Relaxed surfaces of Bi6MoCl6O9 (C2/m)

Miller indices refer to the conventional cell with roughly a = 5.4 Å, b = 5.4 Å, c = 53.0 Å, beta = 89.6°. A slab's termination, or an adsorbate's site, needn't be the most stable one. Unless it was free, the lattice is the bulk crystal's, which may come from another functional.

A (001) slab (12 Bi, 12 Cl, 2 Mo and 18 O atoms), relaxed in r2SCAN+rVV10:
44
Lattice="3.8493 0 0 -0.0008 3.8493 0 0 0 65.3463" pbc="T T F"
Cl 3.136 3.136 7.474
Bi 1.212 1.212 8.858
O 3.136 1.212 10.125
O 1.211 3.136 10.125
Bi 3.136 3.136 11.393
Cl 1.211 1.212 12.746
Cl 3.135 3.136 14.982
Bi 1.211 1.211 16.335
O 3.136 1.211 17.603
O 1.211 3.136 17.603
Bi 3.135 3.136 18.871
Cl 1.211 1.211 20.224
Cl 3.135 3.136 22.468
Bi 1.211 1.211 23.822
O 3.135 1.211 25.09
O 1.21 3.136 25.09
Bi 3.136 3.136 26.359
Cl 1.211 1.211 27.681
O 3.128 1.22 30.31
O 1.22 3.128 30.31
Mo 1.045 1.046 30.698
O 1.087 1.088 32.36
O 3.009 3.01 32.986
Mo 3.051 3.052 34.648
O 2.877 0.969 35.036
O 0.969 2.877 35.036
Cl 2.886 2.886 37.665
Bi 0.961 0.961 38.987
O 2.886 0.962 40.256
O 0.961 2.887 40.256
Bi 2.886 2.886 41.524
Cl 0.962 0.962 42.878
Cl 2.886 2.886 45.122
Bi 0.961 0.962 46.476
O 2.886 0.962 47.743
O 0.961 2.886 47.743
Bi 2.886 2.886 49.011
Cl 0.961 0.961 50.364
Cl 2.885 2.886 52.6
Bi 0.961 0.961 53.953
O 2.886 0.961 55.222
O 0.961 2.886 55.222
Bi 2.885 2.886 56.489
Cl 0.961 0.961 57.872

A (001) slab (12 Bi, 12 Cl, 2 Mo and 18 O atoms), relaxed in r2SCAN+rVV10:
44
Lattice="3.8493 0 0 -0.0008 3.8493 0 0 0 66.9008" pbc="T T F"
O 3 3 7.472
Mo 3.04 3.041 9.13
O 2.871 0.965 9.516
O 0.964 2.871 9.516
Cl 2.885 2.886 12.161
Bi 0.961 0.961 13.486
O 2.886 0.962 14.755
O 0.961 2.886 14.755
Bi 2.886 2.886 16.023
Cl 0.962 0.962 17.376
Cl 2.886 2.887 19.613
Bi 0.962 0.962 20.965
O 2.887 0.962 22.233
O 0.962 2.887 22.233
Bi 2.886 2.887 23.5
Cl 0.962 0.962 24.852
Cl 2.886 2.887 27.091
Bi 0.962 0.962 28.443
O 2.887 0.962 29.711
O 0.962 2.887 29.711
Bi 2.886 2.887 30.978
Cl 0.962 0.962 32.331
Cl 2.886 2.887 34.57
Bi 0.962 0.962 35.922
O 2.887 0.962 37.19
O 0.962 2.887 37.19
Bi 2.886 2.887 38.458
Cl 0.962 0.962 39.81
Cl 2.887 2.887 42.048
Bi 0.962 0.962 43.401
O 2.887 0.962 44.668
O 0.962 2.887 44.668
Bi 2.887 2.887 45.936
Cl 0.962 0.963 47.288
Cl 2.887 2.888 49.525
Bi 0.963 0.963 50.878
O 2.887 0.963 52.146
O 0.963 2.888 52.146
Bi 2.888 2.889 53.415
Cl 0.963 0.964 54.739
O 2.885 0.979 57.385
O 0.978 2.885 57.385
Mo 0.808 0.808 57.771
O 0.849 0.849 59.429

A (001) slab (24 Bi, 24 Cl, 4 Mo and 36 O atoms), relaxed in r2SCAN+rVV10 with the first 44 atoms held:
88
Lattice="3.8493 0 0 -0.0008 3.8493 0 0 0 119.9478" pbc="T T F"
Cl 2.887 2.887 34.591
Bi 0.963 0.963 35.951
O 2.887 0.963 37.219
O 0.962 2.887 37.219
Bi 2.887 2.887 38.488
Cl 0.963 0.963 39.848
Cl 2.887 2.888 42.129
Bi 0.963 0.963 43.489
O 2.888 0.963 44.758
O 0.963 2.888 44.758
Bi 2.888 2.888 46.026
Cl 0.963 0.964 47.386
Cl 2.888 2.888 49.667
Bi 0.964 0.964 51.027
O 2.888 0.964 52.296
O 0.963 2.888 52.296
Bi 2.889 2.889 53.566
Cl 0.964 0.964 54.9
O 2.885 0.977 57.561
O 0.976 2.885 57.561
Mo 0.799 0.8 57.95
O 0.84 0.841 59.611
O 2.76 2.76 60.337
Mo 2.801 2.802 61.997
O 2.624 0.716 62.387
O 0.715 2.625 62.387
Cl 2.637 2.637 65.047
Bi 0.712 0.712 66.382
O 2.637 0.713 67.652
O 0.712 2.637 67.652
Bi 2.636 2.637 68.921
Cl 0.713 0.713 70.281
Cl 2.637 2.638 72.562
Bi 0.713 0.713 73.921
O 2.638 0.713 75.19
O 0.712 2.638 75.19
Bi 2.637 2.638 76.459
Cl 0.713 0.713 77.819
Cl 2.638 2.638 80.1
Bi 0.714 0.714 81.46
O 2.638 0.714 82.728
O 0.713 2.638 82.728
Bi 2.638 2.638 83.997
Cl 0.714 0.714 85.357
O 3 3 7.472
Mo 3.04 3.041 9.13
O 2.871 0.965 9.516
O 0.964 2.871 9.516
Cl 2.885 2.886 12.161
Bi 0.961 0.961 13.486
O 2.886 0.962 14.755
O 0.961 2.886 14.755
Bi 2.886 2.886 16.023
Cl 0.962 0.962 17.376
Cl 2.886 2.887 19.613
Bi 0.962 0.962 20.965
O 2.887 0.962 22.233
O 0.962 2.887 22.233
Bi 2.886 2.887 23.5
Cl 0.962 0.962 24.852
Cl 2.886 2.887 27.091
Bi 0.962 0.962 28.443
O 2.887 0.962 29.711
O 0.962 2.887 29.711
Bi 2.886 2.887 30.978
Cl 0.962 0.962 32.331
Cl 2.638 2.639 87.617
Bi 0.714 0.714 88.969
O 2.639 0.714 90.237
O 0.714 2.639 90.237
Bi 2.638 2.639 91.505
Cl 0.714 0.714 92.857
Cl 2.638 2.639 95.095
Bi 0.714 0.714 96.448
O 2.639 0.714 97.715
O 0.714 2.639 97.715
Bi 2.638 2.639 98.983
Cl 0.714 0.714 100.335
Cl 2.639 2.639 102.572
Bi 0.715 0.715 103.925
O 2.639 0.715 105.193
O 0.714 2.639 105.193
Bi 2.64 2.64 106.462
Cl 0.715 0.715 107.786
O 2.636 0.73 110.432
O 0.73 2.637 110.432
Mo 0.56 0.56 110.818
O 0.601 0.601 112.476
